Relaxed point defects in Y2Si2O7 (P21/m)

Each is one defect in a periodic cell, named by the atoms that it adds and removes. Nearby atoms may have rearranged, and its site needn't be the most stable one. Unless it was free, the lattice is the bulk crystal's, which may come from another functional.

One interstitial C atom (CO84Si24Y24, charge +3, atomic moments summing to 0.7 μB), relaxed in r2SCAN:
133
Lattice="7.4035 -8.0742 -6.9528 7.4035 8.0742 -6.9528 7.712 -8.0742 6.9459" pbc="T T T"
O 14.4 -2.051 -11.66
O 12.167 -0.692 -10.965
Si 12.995 -2.077 -10.876
O 15.102 -4.709 -9.692
O 13.272 -2.242 -9.195
O 12.847 1.987 -9.127
Y 11.68 -4.052 -8.825
Y 17.021 -3.96 -8.844
Y 11.811 -0.039 -8.686
O 15.826 -1.985 -8.364
O 10.717 -2.039 -8.221
Si 14.294 -1.89 -7.961
Si 9.12 5.949 -7.96
Si 9.145 -2.012 -7.862
O 8.577 -3.363 -7.189
O 8.572 -0.67 -7.176
O 13.61 -0.652 -7.241
O 8.544 4.665 -7.174
O 14.063 -3.236 -6.884
O 16.302 -7.162 -6.767
O 11.237 -7.434 -6.722
O 21.328 -7.434 -6.729
O 11.275 -4.76 -6.733
O 11.253 0.693 -6.695
O 11.274 3.368 -6.713
O 15.988 -4.47 -6.557
C 15.223 -3.405 -6.152
Si 10.635 -6.108 -6.057
Si 10.678 2.043 -6.017
Si 15.599 -6.047 -5.894
O 9.071 -6.082 -5.736
O 19.214 -6.074 -5.647
O 14.049 -5.97 -5.565
O 9.117 2.041 -5.638
Y 7.965 -8.069 -5.247
Y 12.96 -8.045 -5.187
Y 18.061 -8.013 -5.176
Y 7.961 -4.108 -5.205
Y 7.969 0.087 -5.189
Y 12.993 0.112 -5.213
Y 12.636 -4.101 -5.095
Y 18.279 -4.091 -5.121
Y 7.972 3.963 -5.147
O 12.082 -10.112 -4.807
O 17.093 -10.062 -4.789
O 14.989 -3.315 -4.78
O 12.081 -1.97 -4.759
O 7.108 -2.005 -4.736
O 6.574 -6.109 -4.629
O 11.495 -6.074 -4.605
O 16.612 -5.943 -4.606
O 6.559 2.029 -4.554
O 11.599 2.037 -4.615
O 9.851 -8.722 -4.178
O 9.929 -3.409 -4.193
O 14.856 -8.682 -4.135
O 4.916 -3.399 -4.102
Si 15.816 -1.961 -4.058
O 14.892 -0.667 -4.14
O 4.828 -0.646 -4.13
O 9.81 -0.618 -4.113
O 4.698 4.664 -4.105
O 9.831 4.687 -4.111
Si 10.69 -10.088 -4.009
Si 15.693 -10.063 -3.984
Si 10.657 -1.975 -3.976
Si 5.706 -1.989 -3.95
Si 6.842 -6.098 -2.979
Si 11.848 -6.065 -2.964
Si 11.864 2.021 -2.969
O 17.616 -12.776 -2.865
Si 16.901 -6.008 -2.944
O 7.684 -4.716 -2.855
O 12.731 -4.689 -2.902
O 12.68 0.631 -2.855
Si 6.819 2.012 -2.903
O 12.696 -12.753 -2.811
O 7.697 -7.466 -2.848
O 12.685 -7.429 -2.821
O 17.702 -7.408 -2.848
O 17.825 -4.689 -2.835
O 7.645 0.632 -2.787
O 15.877 -2.33 -2.457
O 10.969 -10.094 -2.362
O 15.956 -10.063 -2.332
O 5.907 -1.986 -2.296
O 10.898 -2 -2.33
O 15.493 -5.993 -2.162
O 10.464 2.036 -2.163
O 10.483 -6.009 -2.13
O 5.403 2.037 -2.128
Y 14.568 -12.059 -1.761
Y 9.589 -8.095 -1.795
Y 9.475 -3.957 -1.751
Y 4.449 -0.093 -1.759
Y 14.492 -0.084 -1.76
Y 9.5 -0.039 -1.754
Y 14.547 -8.136 -1.729
Y 4.555 -3.988 -1.716
Y 14.453 -4.042 -1.552
O 3.272 -2.068 -1.388
O 13.413 -10.115 -1.259
O 8.38 -1.984 -1.252
O 13.361 -2.038 -1.297
Si 11.843 -10.11 -0.925
Si 6.816 -1.981 -0.884
Si 11.797 -2.014 -0.915
O 1.101 -0.774 -0.37
O 11.272 -8.765 -0.252
O 11.231 -3.369 -0.252
O 11.191 -11.443 -0.249
O 6.241 -3.33 -0.213
O 11.218 -0.683 -0.211
O 6.224 -0.644 -0.205
O 13.932 -12.809 0.237
O 8.901 -7.435 0.194
O 13.939 -7.331 0.245
O 8.881 -4.75 0.202
O 13.887 -4.664 0.374
Si 13.377 -14.161 0.916
Si 8.306 -6.1 0.874
Si 13.339 -6.045 1.008
O 6.745 -6.08 1.253
O 11.775 -6.036 1.344
Y 10.7 -7.985 1.719
Y 10.555 -4.095 1.712
Y 5.634 -4.109 1.754
O 9.84 -10.084 2.196
O 9.2 -6.103 2.29
O 7.46 -3.369 2.828
Si 9.418 -6.112 3.937
O 10.319 -7.444 4.099
O 8.026 -6.106 4.739

One interstitial N atom (NO42Si12Y12, charge -3), loosely relaxed in r2SCAN:
67
Lattice="5.0385 -8.0742 -0.0023 7.4035 0 -6.9528 7.712 0 6.9459" pbc="T T T"
Si 10.701 -5.967 -6.034
Y 12.929 -7.968 -5.173
O 6.984 -2.013 -4.839
O 11.584 -6.016 -4.619
O 9.733 -3.381 -4.075
O 9.725 -0.671 -4.078
Si 5.571 -2.023 -4.04
Si 10.598 -2.025 -3.967
Si 11.875 -5.952 -2.989
O 7.691 -7.401 -2.855
O 7.663 -4.704 -2.858
O 12.738 -7.317 -2.844
O 12.72 -4.595 -2.819
O 5.743 -2.017 -2.436
O 10.911 -2.028 -2.326
O 10.469 -5.998 -2.196
O 15.534 -6.101 -2.14
Y 4.494 -3.896 -1.809
Y 14.642 -3.925 -1.765
Y 4.527 -0.128 -1.83
Y 9.465 -0.071 -1.759
Y 9.451 -3.97 -1.739
O 3.291 -2 -1.271
O 8.363 -2.015 -1.309
O 13.358 -2.034 -1.216
Si 11.789 -2.032 -0.898
O 6.19 -3.478 -0.505
Si 6.963 -2.016 -0.456
O 6.19 -0.556 -0.503
O 11.17 -3.355 -0.215
O 16.319 -3.343 -0.162
O 11.194 -0.687 -0.232
O 1.183 -0.667 -0.144
O 8.928 -7.467 0.21
O 13.898 -7.382 0.234
O 18.978 -7.322 0.228
O 8.872 -4.789 0.237
O 13.939 -4.719 0.221
O 3.88 -4.643 0.227
Si 8.344 -6.163 0.927
Si 13.328 -6.031 0.914
N 7.175 -2.022 1.222
O 6.774 -6.095 1.286
O 11.768 -6.054 1.267
O 16.836 -6.011 1.275
Y 5.881 -3.919 1.647
Y 5.847 -0.144 1.658
Y 15.63 -8.009 1.764
Y 10.531 -4.116 1.801
Y 15.632 -4.09 1.766
O 4.561 -2.03 2.159
O 9.742 -2.003 2.224
O 9.22 -6.114 2.34
O 14.241 -6.041 2.322
Si 8.141 -2.008 2.623
O 12.451 -3.403 2.671
O 12.475 -0.627 2.67
O 7.672 -3.573 3.043
O 7.626 -0.465 3.055
Si 9.514 -6.144 3.974
Si 14.515 -6.064 3.976
O 10.329 -7.521 4.139
O 10.383 -4.784 4.111
O 8.495 -2.007 4.71
O 13.138 -6.056 4.791
Y 7.188 -0.109 5.213
Si 9.436 -1.996 6.044

One interstitial N atom (NO42Si12Y12, charge -1), loosely relaxed in r2SCAN:
67
Lattice="5.0385 -8.0742 -0.0023 7.4035 0 -6.9528 7.712 0 6.9459" pbc="T T T"
Si 10.701 -6.008 -6.024
Y 12.962 -7.989 -5.053
O 6.976 -2.098 -4.88
O 11.593 -5.897 -4.618
O 9.812 -3.362 -4.139
O 9.843 -0.643 -4.119
Si 10.686 -2.012 -3.995
Si 11.868 -5.798 -2.969
O 6.835 -0.024 -3.03
O 7.734 -7.383 -2.872
O 7.674 -4.656 -2.851
O 12.653 -4.39 -2.881
N 12.922 -7.076 -2.735
O 5.858 -2.192 -2.377
O 10.968 -2.006 -2.344
O 15.543 -6.02 -2.179
O 10.461 -5.891 -2.186
Y 4.648 -0.009 -1.895
Y 4.469 -3.964 -1.785
Y 9.489 -3.911 -1.756
Y 14.593 -3.939 -1.783
Y 9.596 -0.046 -1.738
O 3.354 -1.976 -1.311
O 8.366 -1.987 -1.329
O 13.442 -2.001 -1.274
Si 6.796 -2.031 -0.996
Si 11.874 -2.015 -0.93
O 6.259 -3.362 -0.256
O 16.328 -3.334 -0.274
O 6.208 -0.709 -0.287
O 11.267 -3.339 -0.241
O 1.177 -0.667 -0.192
O 11.313 -0.674 -0.234
O 8.96 -7.366 0.145
O 13.97 -4.756 0.167
O 3.862 -4.691 0.191
O 8.905 -4.703 0.226
O 13.975 -7.43 0.265
O 19.006 -7.359 0.275
Si 8.33 -6.072 0.869
Si 13.376 -6.07 0.89
O 6.77 -6.053 1.248
O 11.805 -6.066 1.231
O 16.846 -6.047 1.273
Y 10.65 -8.014 1.689
Y 15.682 -8.014 1.742
Y 5.653 -4.074 1.704
Y 10.635 -4.11 1.724
Y 15.69 -4.092 1.709
O 4.667 -2.003 2.133
O 9.696 -2.019 2.138
O 9.24 -6.094 2.295
O 14.27 -6.027 2.31
O 12.503 -3.506 2.765
O 7.493 -3.381 2.824
O 12.368 -0.822 2.766
O 7.452 -0.639 2.803
Si 13.319 -2.114 2.91
Si 8.313 -1.995 2.959
Si 9.516 -6.053 3.945
Si 14.562 -6.036 3.956
O 10.368 -7.412 4.121
O 10.347 -4.673 4.066
O 8.587 -1.963 4.609
O 13.169 -6.059 4.771
Y 7.185 -0.045 5.246
Si 9.509 -1.966 6.03

One interstitial N atom (NO42Si12Y12, charge +1), loosely relaxed in r2SCAN:
67
Lattice="5.0385 -8.0742 -0.0023 7.4035 0 -6.9528 7.712 0 6.9459" pbc="T T T"
Si 10.697 -6.071 -6.027
Y 13 -7.978 -5.048
O 7.054 -2.018 -4.814
O 11.548 -6.012 -4.581
O 9.836 -3.352 -4.115
Si 5.66 -2.051 -4.008
Si 10.639 -1.962 -3.906
O 9.754 -0.614 -3.866
O 7.736 -7.403 -2.875
Si 11.832 -6.006 -2.934
O 12.656 -7.39 -2.776
O 7.668 -4.66 -2.804
O 12.672 -4.637 -2.793
O 5.948 -2.028 -2.36
O 10.94 -2.068 -2.271
O 15.483 -6.045 -2.178
O 10.432 -6.03 -2.131
Y 4.551 -0.075 -1.908
Y 4.528 -4.027 -1.786
Y 14.546 -3.961 -1.756
Y 9.507 -3.944 -1.737
Y 9.502 -0.056 -1.668
O 3.394 -2.057 -1.499
O 8.35 -2.003 -1.186
O 13.416 -2.008 -1.249
Si 6.77 -2.005 -0.901
Si 11.85 -2.025 -0.878
O 1.402 -0.519 -0.516
O 6.119 -0.658 -0.255
O 11.261 -3.355 -0.183
O 6.166 -3.327 -0.204
O 16.338 -3.24 -0.211
O 11.271 -0.67 -0.216
O 8.444 -7.482 0.156
O 8.917 -4.83 0.212
O 3.854 -4.737 0.207
O 13.974 -4.714 0.224
O 13.913 -7.397 0.294
O 19.046 -7.408 0.266
N 2.414 -0.425 0.575
Si 13.37 -6.025 0.942
Si 8.176 -6.006 0.985
O 16.837 -6.071 1.253
O 11.8 -6.04 1.305
O 6.647 -5.951 1.395
Y 15.727 -4.095 1.744
Y 10.735 -8.017 1.79
Y 15.673 -8.006 1.753
Y 10.655 -4.102 1.766
Y 5.482 -4.016 1.792
O 9.697 -2.029 2.164
O 4.625 -1.906 2.226
O 9.185 -6.191 2.293
O 14.289 -6.016 2.337
O 7.42 -3.379 2.796
O 12.527 -3.419 2.807
O 12.522 -0.673 2.808
O 7.467 -0.641 2.829
Si 8.294 -2.032 2.947
Si 9.463 -6.076 3.962
Si 14.569 -6.048 3.976
O 10.338 -7.428 4.124
O 10.325 -4.712 4.063
O 8.54 -2.036 4.6
O 13.168 -6.094 4.774
Y 7.09 -0.044 5.187
Si 9.582 -2.045 5.903

One interstitial N atom (NO42Si12Y12, charge +3), loosely relaxed in r2SCAN:
67
Lattice="5.0385 -8.0742 -0.0023 7.4035 0 -6.9528 7.712 0 6.9459" pbc="T T T"
Si 10.376 -4.982 -5.325
Y 13.044 -8.012 -5.063
O 7.044 -1.941 -4.676
O 11.521 -5.943 -4.592
O 9.947 -3.675 -4.271
O 9.778 -0.889 -4.164
O 4.868 -0.542 -4.2
Si 10.719 -2.19 -3.997
Si 5.603 -1.942 -3.953
O 7.834 -7.42 -2.925
Si 11.92 -5.987 -2.945
O 12.837 -4.668 -2.872
O 12.743 -7.382 -2.845
O 7.521 -4.674 -2.784
O 10.867 -2.241 -2.344
O 5.79 -1.907 -2.292
O 15.576 -6.162 -2.113
O 10.531 -5.967 -2.119
Y 14.677 -4.127 -1.769
Y 9.542 -0.133 -1.761
Y 9.604 -8.024 -1.718
Y 9.397 -4.037 -1.608
Y 4.272 -3.595 -1.557
O 8.346 -2.024 -1.367
O 13.345 -2.314 -1.255
O 3.198 -1.77 -1.104
Si 11.778 -2.203 -0.924
Si 6.806 -1.975 -0.941
O 6.231 -3.327 -0.282
O 11.382 -0.749 -0.328
O 11.128 -3.445 -0.168
O 0.833 -0.637 -0.212
O 6.268 -0.644 -0.222
O 16.235 -3.285 -0.1
O 13.982 -7.487 0.234
O 13.859 -4.833 0.185
O 8.902 -7.416 0.273
O 8.828 -4.733 0.333
O 3.831 -4.261 0.5
Si 13.294 -6.183 0.878
Si 8.332 -6.104 1.004
O 6.759 -6.131 1.347
O 11.743 -6.143 1.265
O 16.712 -5.768 1.447
Y 15.818 -7.982 1.652
Y 15.224 -4.011 1.74
Y 5.587 -0.002 1.746
Y 10.656 -4.152 1.834
Y 5.872 -4.076 1.755
O 9.855 -1.966 2.228
O 4.745 -2.104 2.253
O 9.254 -6.095 2.396
O 14.126 -6.107 2.352
O 7.727 -3.515 2.819
O 12.553 -3.356 2.817
O 7.441 -0.804 2.836
Si 8.442 -2.072 2.975
Si 14.664 -6.124 3.878
Si 9.56 -6.134 4.029
O 10.343 -7.545 4.096
O 10.467 -4.805 4.235
O 8.591 -2.096 4.657
O 13.279 -6.597 4.813
Y 6.92 -0.53 5.038
N 12.635 -5.925 5.773
Si 9.341 -1.92 6.152
O 11.884 -6.658 6.398

One interstitial N atom (NO42Si12Y12, charge -2, atomic moments summing to 0.8 μB), loosely relaxed in r2SCAN:
67
Lattice="5.0385 -8.0742 -0.0023 7.4035 0 -6.9528 7.712 0 6.9459" pbc="T T T"
Si 10.689 -5.99 -6.038
Y 12.954 -7.986 -5.204
O 7.021 -2.013 -4.789
O 11.597 -6.009 -4.632
O 9.753 -3.386 -4.104
O 9.749 -0.659 -4.104
Si 5.629 -2.017 -3.956
Si 10.601 -2.023 -3.974
Si 11.858 -5.987 -2.989
O 12.725 -7.345 -2.851
O 7.662 -4.695 -2.855
O 7.69 -7.408 -2.84
O 12.687 -4.615 -2.827
O 5.827 -2.012 -2.336
O 10.906 -2.024 -2.332
O 15.511 -6.082 -2.159
O 10.454 -6.024 -2.198
Y 9.466 -3.971 -1.752
Y 4.503 -3.914 -1.79
Y 14.595 -3.948 -1.779
Y 4.518 -0.113 -1.797
Y 9.475 -0.069 -1.762
O 8.357 -2.015 -1.352
O 3.28 -2.009 -1.315
O 13.368 -2.027 -1.255
Si 11.802 -2.025 -0.911
Si 6.934 -2.018 -0.544
O 6.191 -3.485 -0.398
O 6.184 -0.555 -0.387
O 11.199 -3.352 -0.219
O 16.274 -3.339 -0.235
O 1.152 -0.681 -0.222
O 11.215 -0.685 -0.231
O 8.905 -7.436 0.222
O 13.912 -7.409 0.24
O 18.976 -7.335 0.219
O 8.891 -4.754 0.241
O 3.861 -4.654 0.233
O 13.931 -4.739 0.213
Si 8.332 -6.112 0.926
Si 13.339 -6.059 0.918
N 7.301 -2.023 1.18
O 6.763 -6.073 1.289
O 11.778 -6.061 1.284
O 16.832 -6.025 1.278
Y 15.64 -4.093 1.74
Y 5.735 -3.992 1.704
Y 5.711 -0.051 1.719
Y 15.668 -8.022 1.778
Y 10.596 -4.099 1.799
O 4.579 -2.024 2.165
O 9.234 -6.106 2.332
O 14.258 -6.051 2.319
O 9.776 -2.011 2.265
Si 8.187 -2.013 2.719
O 12.496 -3.392 2.76
O 12.511 -0.633 2.759
O 7.591 -3.569 2.97
O 7.562 -0.472 2.977
Si 9.5 -6.11 3.977
Si 14.525 -6.063 3.973
O 10.31 -7.497 4.13
O 10.377 -4.759 4.116
O 8.492 -2.012 4.6
O 13.138 -6.053 4.78
Y 7.166 -0.084 5.187
Si 9.421 -2.006 5.97

One interstitial N atom (NO42Si12Y12, atomic moments summing to 0.7 μB), loosely relaxed in r2SCAN:
67
Lattice="5.0385 -8.0742 -0.0023 7.4035 0 -6.9528 7.712 0 6.9459" pbc="T T T"
Si 10.712 -6.053 -6.045
Y 13.027 -8.047 -5.263
O 7.012 -2.043 -4.858
O 11.627 -6.056 -4.614
O 9.843 -0.61 -4.155
O 9.797 -3.352 -4.143
Si 5.634 -2.042 -4.021
Si 10.67 -1.995 -4.007
Si 11.74 -5.717 -3.001
O 7.68 -7.408 -2.856
O 12.537 -4.332 -2.926
O 7.411 -0.035 -2.871
O 7.643 -4.655 -2.843
N 12.889 -6.89 -2.484
O 5.906 -2.08 -2.37
O 10.94 -1.987 -2.355
O 15.567 -6.026 -2.161
O 10.36 -5.944 -2.238
Y 4.504 -3.977 -1.793
Y 14.558 -3.972 -1.797
Y 4.503 -0.051 -1.807
Y 9.447 -3.895 -1.736
Y 9.583 -0.076 -1.724
O 3.342 -2.014 -1.334
O 13.429 -2.014 -1.299
O 8.383 -2.013 -1.201
Si 6.799 -2 -0.953
Si 11.862 -2.024 -0.949
O 11.262 -3.357 -0.269
O 16.302 -3.365 -0.285
O 6.218 -3.338 -0.265
O 1.196 -0.695 -0.271
O 6.19 -0.665 -0.287
O 11.297 -0.687 -0.24
O 8.909 -7.373 0.183
O 19.018 -7.385 0.215
O 13.954 -4.763 0.163
O 3.888 -4.716 0.22
O 8.894 -4.704 0.231
O 13.972 -7.443 0.266
Si 8.321 -6.054 0.902
Si 13.375 -6.081 0.89
O 11.808 -6.069 1.244
O 6.756 -6.059 1.274
O 16.865 -6.057 1.282
Y 10.635 -8.006 1.715
Y 15.692 -8.018 1.743
Y 5.634 -4.053 1.688
Y 10.654 -4.108 1.719
Y 15.684 -4.106 1.709
O 4.65 -1.998 2.118
O 9.714 -2.025 2.142
O 9.241 -6.07 2.308
O 14.281 -6.031 2.303
O 7.482 -3.414 2.793
O 12.508 -3.416 2.777
O 7.446 -0.673 2.786
O 12.475 -0.687 2.805
Si 8.31 -2.031 2.927
Si 9.532 -6.048 3.956
Si 14.54 -6.041 3.953
O 10.372 -7.422 4.093
O 10.386 -4.681 4.068
O 8.57 -2.024 4.579
O 13.142 -6.064 4.754
Y 7.167 -0.071 5.158
Si 9.491 -2.031 5.98

One interstitial N atom (NO42Si12Y12, charge +2, atomic moments summing to 0.8 μB), loosely relaxed in r2SCAN:
67
Lattice="5.0385 -8.0742 -0.0023 7.4035 0 -6.9528 7.712 0 6.9459" pbc="T T T"
Si 10.711 -6.091 -6.031
Y 12.858 -7.954 -4.874
O 7.086 -2.044 -4.808
O 11.495 -6.012 -4.54
O 4.871 -0.684 -4.154
O 9.844 -3.367 -4.115
Si 5.691 -2.083 -4.003
Si 10.604 -1.953 -3.915
O 9.685 -0.625 -3.923
O 7.782 -7.432 -2.91
Si 11.782 -5.954 -2.89
O 7.663 -4.679 -2.792
O 12.614 -4.583 -2.781
O 12.615 -7.337 -2.698
O 5.976 -2.034 -2.358
O 10.92 -2.017 -2.287
O 15.49 -6.046 -2.197
O 10.388 -6.008 -2.085
Y 4.588 -0.081 -1.948
Y 4.617 -4.091 -1.79
Y 14.509 -3.991 -1.763
Y 9.478 -3.914 -1.714
Y 9.519 -0.046 -1.661
O 3.473 -2.122 -1.445
O 13.42 -2.019 -1.279
O 8.345 -1.973 -1.164
Si 6.764 -1.995 -0.88
Si 11.853 -2.019 -0.902
O 1.552 -0.598 -0.642
O 6.173 -3.327 -0.191
O 11.264 -3.349 -0.211
O 16.358 -3.3 -0.227
O 6.079 -0.656 -0.244
O 11.302 -0.66 -0.23
O 8.264 -7.351 0.069
O 3.876 -4.766 0.198
O 13.978 -4.731 0.223
O 13.918 -7.42 0.298
O 19.125 -7.427 0.303
O 8.89 -4.755 0.271
N 2.185 -0.095 0.441
Si 13.384 -6.043 0.943
Si 8.138 -5.891 1.072
O 16.846 -6.102 1.213
O 11.815 -6.046 1.31
O 6.624 -5.91 1.526
Y 15.688 -8.026 1.736
Y 15.739 -4.132 1.74
Y 10.788 -8.009 1.816
Y 10.705 -4.098 1.751
Y 5.421 -3.98 1.803
O 9.708 -2.049 2.149
O 4.561 -1.852 2.175
O 9.199 -6.227 2.291
O 14.307 -6.035 2.335
O 7.387 -3.376 2.77
O 12.559 -3.445 2.816
Si 8.3 -2.06 2.917
O 7.498 -0.65 2.858
Si 9.485 -6.07 3.968
Si 14.601 -6.087 3.97
O 10.367 -7.417 4.137
O 10.341 -4.702 4.058
O 8.575 -2.106 4.572
O 13.215 -6.164 4.794
Y 7.089 -0.073 5.195
Si 9.638 -2.211 5.806

One interstitial Ni atom (NiO42Si12Y12, charge +2, atomic moments summing to 1.9 μB), loosely relaxed in r2SCAN:
67
Lattice="5.0385 -8.0742 -0.0023 7.4035 0 -6.9528 7.712 0 6.9459" pbc="T T T"
Si 10.674 -6.069 -6.027
Y 13.011 -8.007 -5.224
O 7.042 -1.999 -4.774
O 11.568 -6.089 -4.604
O 9.847 -3.383 -4.151
O 9.83 -0.616 -4.147
Si 5.636 -2.011 -3.998
Si 10.66 -1.987 -3.999
Si 11.872 -6.11 -2.959
O 12.725 -7.469 -2.819
O 7.702 -4.712 -2.81
O 12.694 -4.712 -2.825
O 5.891 -2.05 -2.34
O 10.901 -2.013 -2.342
O 10.471 -6.089 -2.16
O 15.502 -6.009 -2.184
Y 9.615 -4.035 -1.88
Y 4.467 -3.999 -1.754
Y 4.396 -0.051 -1.761
Y 9.587 -0.012 -1.777
Y 14.524 -3.991 -1.691
O 3.329 -2.04 -1.27
O 13.393 -2.027 -1.327
O 8.37 -2.037 -1.114
Si 6.747 -1.913 -0.965
Si 11.833 -2.02 -0.939
O 11.236 -3.362 -0.257
O 1.167 -0.686 -0.265
O 6.172 -0.597 -0.271
O 16.278 -3.365 -0.222
O 11.262 -0.685 -0.242
O 6.325 -3.252 -0.112
O 13.967 -7.406 0.219
O 18.964 -7.403 0.232
O 8.876 -7.336 0.225
O 3.878 -4.729 0.245
O 8.874 -4.672 0.223
O 13.912 -4.72 0.245
Ni 8.156 -2.964 0.739
Si 13.375 -6.085 0.92
Si 8.285 -6.036 0.946
O 11.809 -6.099 1.282
O 6.73 -5.992 1.31
O 16.821 -6.044 1.272
Y 15.715 -7.973 1.723
Y 10.598 -7.984 1.765
Y 10.81 -4.172 1.76
Y 5.433 -4.122 1.828
Y 15.662 -4.099 1.76
O 9.579 -2.067 2.005
O 4.665 -1.994 2.172
O 14.276 -6.052 2.326
O 9.234 -5.991 2.321
O 7.442 -3.311 2.627
O 12.539 -3.405 2.823
O 12.462 -0.671 2.837
O 7.458 -0.599 2.865
Si 8.287 -1.96 3.014
Si 14.529 -6.063 3.978
Si 9.501 -6.024 3.976
O 15.333 -7.463 4.096
O 10.31 -7.414 4.112
O 10.377 -4.67 4.109
O 8.583 -2.101 4.604
O 13.134 -6.038 4.783
Y 7.126 -0.037 5.214
Si 9.475 -2.04 6.041

One interstitial Ni atom (NiO42Si12Y12, charge +4, atomic moments summing to 1.8 μB), loosely relaxed in r2SCAN:
67
Lattice="5.0385 -8.0742 -0.0023 7.4035 0 -6.9528 7.712 0 6.9459" pbc="T T T"
Si 10.713 -6.157 -5.965
Y 8.102 0 -5.467
O 7.065 -1.921 -4.808
O 11.624 -6.363 -4.509
O 9.872 -3.396 -4.127
O 9.82 -0.588 -4.107
Si 5.665 -1.951 -4.006
Si 10.648 -1.974 -3.987
Si 11.807 -6.304 -2.853
O 7.699 -4.749 -2.802
O 12.734 -4.981 -2.743
O 12.57 -7.761 -2.406
O 6.001 -1.876 -2.353
O 10.918 -2.004 -2.338
O 15.555 -5.851 -2.205
O 10.391 -6.181 -2.119
Y 9.604 -4.057 -1.867
Y 14.99 -7.949 -1.779
Y 4.603 -3.965 -1.712
Y 4.187 -0.103 -1.689
Y 14.45 -4.009 -1.573
Si 7.074 -1.031 -1.453
O 13.411 -2.028 -1.404
O 3.325 -2.133 -1.301
O 8.403 -1.909 -1.087
Si 11.869 -2.043 -0.95
O 1.184 -0.725 -0.497
O 11.286 -3.393 -0.293
O 16.238 -3.385 -0.231
O 11.351 -0.691 -0.238
O 6.17 -0.591 -0.219
O 6.381 -3.328 -0.031
O 14.007 -7.331 0.122
O 18.997 -7.447 0.215
O 8.792 -4.515 0.22
O 8.813 -7.235 0.272
O 3.954 -4.797 0.361
O 13.865 -4.657 0.35
Ni 7.945 -2.771 0.594
Si 13.363 -6.083 0.92
Si 8.258 -5.895 0.969
O 11.796 -6.106 1.281
O 16.863 -6.064 1.328
O 6.701 -5.923 1.335
Y 15.703 -7.959 1.715
Y 10.546 -7.96 1.767
Y 10.896 -4.11 1.753
Y 15.663 -4.094 1.783
O 9.417 -2.04 1.769
Y 5.336 -4.168 1.971
O 4.647 -1.989 2.173
O 14.272 -6.086 2.317
O 9.253 -5.836 2.307
O 7.366 -3.22 2.347
O 12.375 -0.697 2.828
O 12.638 -3.391 2.889
Si 8.234 -1.942 2.923
O 7.419 -0.569 2.899
Si 14.501 -6.084 3.967
Si 9.552 -5.897 3.953
O 15.257 -7.512 4.069
O 10.165 -7.394 4.113
O 10.54 -4.65 4.1
O 8.624 -2.327 4.441
O 13.119 -6.039 4.79
Y 12.103 -8.073 5.15
Si 9.452 -2.149 5.911

One interstitial Ni atom (NiO42Si12Y12), loosely relaxed in r2SCAN:
67
Lattice="5.0385 -8.0742 -0.0023 7.4035 0 -6.9528 7.712 0 6.9459" pbc="T T T"
Si 10.692 -6.074 -6.035
Y 13.011 -8.037 -5.214
O 7.037 -2.029 -4.768
O 11.603 -6.08 -4.624
O 9.84 -3.406 -4.136
O 9.832 -0.662 -4.133
Si 5.639 -2.034 -3.962
Si 10.675 -2.032 -3.985
Si 11.87 -6.095 -2.973
O 12.736 -7.451 -2.844
O 7.667 -7.431 -2.836
O 7.692 -4.694 -2.837
O 12.681 -4.709 -2.808
O 5.915 -2.034 -2.312
O 10.922 -2.03 -2.329
O 10.468 -6.11 -2.18
O 15.496 -6.042 -2.191
Y 4.476 -3.981 -1.767
Y 9.571 -4.036 -1.788
Y 14.551 -3.969 -1.76
Y 4.463 -0.099 -1.757
Y 9.565 -0.037 -1.782
O 3.316 -2.04 -1.316
O 8.357 -2.038 -1.272
O 13.421 -2.018 -1.325
Si 11.866 -2.022 -0.937
Si 6.776 -2.033 -0.846
O 16.29 -3.368 -0.258
O 1.172 -0.701 -0.255
O 6.164 -3.391 -0.232
O 11.312 -3.37 -0.244
O 6.173 -0.669 -0.238
O 11.314 -0.672 -0.246
O 18.989 -7.409 0.225
O 13.979 -7.315 0.167
O 8.931 -4.823 0.161
O 3.861 -4.739 0.225
O 8.871 -7.471 0.252
O 13.935 -4.668 0.255
Ni 8.994 -2.037 0.507
Si 8.314 -6.108 0.905
Si 13.368 -6.027 0.908
O 6.754 -6.074 1.284
O 11.804 -6.072 1.274
O 16.84 -6.06 1.278
Y 15.702 -7.986 1.743
Y 10.666 -4.147 1.738
Y 15.691 -4.096 1.74
Y 10.628 -8.023 1.759
Y 5.582 -4.129 1.764
O 4.677 -2.034 2.182
O 9.724 -2.033 2.23
O 9.234 -6.07 2.314
O 14.278 -6.058 2.317
O 12.503 -3.404 2.83
O 12.494 -0.67 2.833
O 7.41 -3.43 2.862
Si 8.226 -2.033 2.918
O 7.424 -0.627 2.861
Si 9.494 -6.057 3.968
Si 14.544 -6.056 3.97
O 10.321 -7.433 4.13
O 10.348 -4.695 4.095
O 8.552 -2.033 4.583
O 13.145 -6.053 4.767
Y 7.165 -0.067 5.181
Si 9.461 -2.036 5.987
